Relaxed structures: Ta4AlSi

Films of Ta4AlSi with (100) faces were cut to different thicknesses. Each has the bulk's composition, and bare surfaces. Indices refer to the conventional cell of the ordered crystal (I422). The in-plane lattice was held at the bulk's, and all atoms relaxed.

Ta4AlSi (I422), relaxed in PBEsol:
{"group": "I422", "cell": {"a": 6.216, "c": 5.059}, "sites": [["Al", "2a", 0, 0, 0], ["Si", "2b", 0, 0, 0.5], ["Ta", "8j", 0.1599, 0.3401, 0.75]]}

Ta4AlSi (I422), relaxed in r2SCAN+SOC:
{"group": "I422", "cell": {"a": 6.253, "c": 5.064}, "sites": [["Al", "2a", 0, 0, 0], ["Si", "2b", 0, 0, 0.5], ["Ta", "8j", 0.1601, 0.3399, 0.75]]}

The (100) surface of Ta4AlSi (I422), 6.2 Å film, relaxed in r2SCAN:
12
Lattice="6.252 0 0 0 5.069 0 0 0 18.0957" pbc="T T F"
Ta 0.823 1.218 6.864
Ta 5.429 3.851 6.864
Al 3.126 2.534 7.063
Si 3.126 0 7.283
Ta 5.235 1.284 8.683
Ta 1.017 3.785 8.683
Ta 2.109 1.251 9.413
Ta 4.143 3.818 9.413
Si 0 2.534 10.813
Al 0 0 11.033
Ta 3.949 1.316 11.232
Ta 2.303 3.753 11.232

The (100) surface of Ta4AlSi (I422), 6.2 Å film, relaxed in PBEsol:
12
Lattice="6.2157 0 0 0 5.0597 0 0 0 18.0957" pbc="T T F"
Ta 0.795 1.218 6.872
Ta 5.421 3.842 6.872
Al 3.108 2.53 7.046
Si 3.108 0 7.27
Ta 5.204 1.281 8.708
Ta 1.012 3.779 8.708
Ta 2.096 1.249 9.387
Ta 4.12 3.811 9.387
Si 0 2.53 10.826
Al 0 0 11.05
Ta 3.903 1.312 11.224
Ta 2.313 3.747 11.224

The (100) surface of Ta4AlSi (I422), 6.2 Å film, relaxed in r2SCAN+SOC:
12
Lattice="6.2526 0 0 0 5.0642 0 0 0 18.0957" pbc="T T F"
Ta 0.83 1.216 6.857
Ta 5.423 3.848 6.857
Al 3.126 2.532 7.072
Si 3.126 0 7.295
Ta 5.234 1.282 8.669
Ta 1.019 3.782 8.669
Ta 2.107 1.25 9.427
Ta 4.145 3.814 9.427
Si 0 2.532 10.8
Al 0 0 11.024
Ta 3.956 1.316 11.238
Ta 2.297 3.748 11.238

The (100) surface of Ta4AlSi (I422), 9.3 Å film, relaxed in r2SCAN:
18
Lattice="6.252 0 0 0 5.069 0 0 0 21.204" pbc="T T F"
Ta 0.868 1.224 6.895
Ta 5.384 3.845 6.895
Al 3.126 2.534 7.01
Si 3.126 0 7.319
Ta 5.113 1.3 8.498
Ta 1.139 3.769 8.498
Ta 2.234 1.287 9.498
Ta 4.018 3.782 9.498
Al 0 0 10.602
Si 0 2.534 10.602
Ta 4.018 1.287 11.706
Ta 2.234 3.782 11.706
Ta 1.139 1.3 12.706
Ta 5.113 3.769 12.706
Si 3.126 0 13.885
Al 3.126 2.534 14.194
Ta 5.384 1.224 14.309
Ta 0.868 3.845 14.309

The (100) surface of Ta4AlSi (I422), 9.3 Å film, relaxed in PBEsol:
18
Lattice="6.2157 0 0 0 5.0597 0 0 0 21.204" pbc="T T F"
Ta 0.85 1.225 6.928
Ta 5.365 3.834 6.928
Al 3.108 2.53 6.993
Si 3.108 0 7.321
Ta 5.072 1.301 8.519
Ta 1.144 3.758 8.519
Ta 2.231 1.283 9.501
Ta 3.985 3.777 9.501
Al 0 0 10.602
Si 0 2.53 10.602
Ta 3.985 1.283 11.703
Ta 2.231 3.777 11.703
Ta 1.144 1.301 12.685
Ta 5.072 3.758 12.685
Si 3.108 0 13.883
Al 3.108 2.53 14.211
Ta 5.365 1.225 14.276
Ta 0.85 3.834 14.276

The (100) surface of Ta4AlSi (I422), 9.3 Å film, relaxed in r2SCAN+SOC:
18
Lattice="6.2526 0 0 0 5.0642 0 0 0 21.204" pbc="T T F"
Ta 0.868 1.218 6.888
Ta 5.384 3.847 6.888
Al 3.126 2.532 7.022
Si 3.126 0 7.328
Ta 5.115 1.299 8.501
Ta 1.137 3.765 8.501
Ta 2.228 1.285 9.505
Ta 4.024 3.78 9.505
Al 0 0 10.602
Si 0 2.532 10.602
Ta 4.024 1.285 11.699
Ta 2.228 3.78 11.699
Ta 1.137 1.299 12.703
Ta 5.115 3.765 12.703
Si 3.126 0 13.876
Al 3.126 2.532 14.182
Ta 5.384 1.218 14.316
Ta 0.868 3.847 14.316

The (100) surface of Ta4AlSi (I422), 12.4 Å film, relaxed in r2SCAN:
24
Lattice="6.252 0 0 0 5.069 0 0 0 24.3122" pbc="T T F"
Ta 0.873 1.206 6.923
Ta 5.379 3.863 6.923
Al 3.126 2.534 6.958
Si 3.126 0 7.308
Ta 5.085 1.312 8.494
Ta 1.167 3.757 8.494
Ta 2.219 1.284 9.509
Ta 4.033 3.785 9.509
Al 0 0 10.557
Si 0 2.534 10.6
Ta 4.108 1.275 11.587
Ta 2.144 3.794 11.587
Ta 0.982 1.259 12.725
Ta 5.27 3.81 12.725
Si 3.126 0 13.712
Al 3.126 2.534 13.755
Ta 5.345 1.25 14.803
Ta 0.907 3.819 14.803
Ta 1.959 1.223 15.819
Ta 4.293 3.846 15.819
Si 0 2.534 17.004
Al 0 0 17.354
Ta 3.999 1.329 17.389
Ta 2.253 3.74 17.389

The (100) surface of Ta4AlSi (I422), 12.4 Å film, relaxed in PBEsol:
24
Lattice="6.2157 0 0 0 5.0597 0 0 0 24.3122" pbc="T T F"
Al 3.108 2.53 6.943
Ta 0.854 1.203 6.965
Ta 5.362 3.856 6.965
Si 3.108 0 7.323
Ta 5.042 1.316 8.52
Ta 1.174 3.744 8.52
Ta 2.213 1.281 9.525
Ta 4.003 3.779 9.525
Al 0 0 10.563
Si 0 2.53 10.61
Ta 4.081 1.273 11.589
Ta 2.134 3.786 11.589
Ta 0.974 1.256 12.723
Ta 5.242 3.803 12.723
Si 3.108 0 13.703
Al 3.108 2.53 13.749
Ta 5.321 1.249 14.787
Ta 0.895 3.81 14.787
Ta 1.934 1.214 15.792
Ta 4.282 3.846 15.792
Si 0 2.53 16.989
Ta 3.962 1.326 17.347
Ta 2.254 3.733 17.347
Al 0 0 17.369

The (100) surface of Ta4AlSi (I422), 12.4 Å film, relaxed in r2SCAN+SOC:
24
Lattice="6.2526 0 0 0 5.0642 0 0 0 24.3122" pbc="T T F"
Ta 0.872 1.203 6.911
Ta 5.381 3.861 6.911
Al 3.126 2.532 6.973
Si 3.126 0 7.316
Ta 5.09 1.31 8.494
Ta 1.163 3.754 8.494
Ta 2.217 1.283 9.512
Ta 4.036 3.782 9.512
Al 0 0 10.559
Si 0 2.532 10.6
Ta 4.109 1.274 11.588
Ta 2.144 3.79 11.588
Ta 0.982 1.258 12.724
Ta 5.27 3.806 12.724
Si 3.126 0 13.712
Al 3.126 2.532 13.753
Ta 5.343 1.25 14.8
Ta 0.91 3.815 14.8
Ta 1.964 1.222 15.818
Ta 4.289 3.842 15.818
Si 0 2.532 16.997
Al 0 0 17.339
Ta 3.998 1.329 17.401
Ta 2.255 3.735 17.401
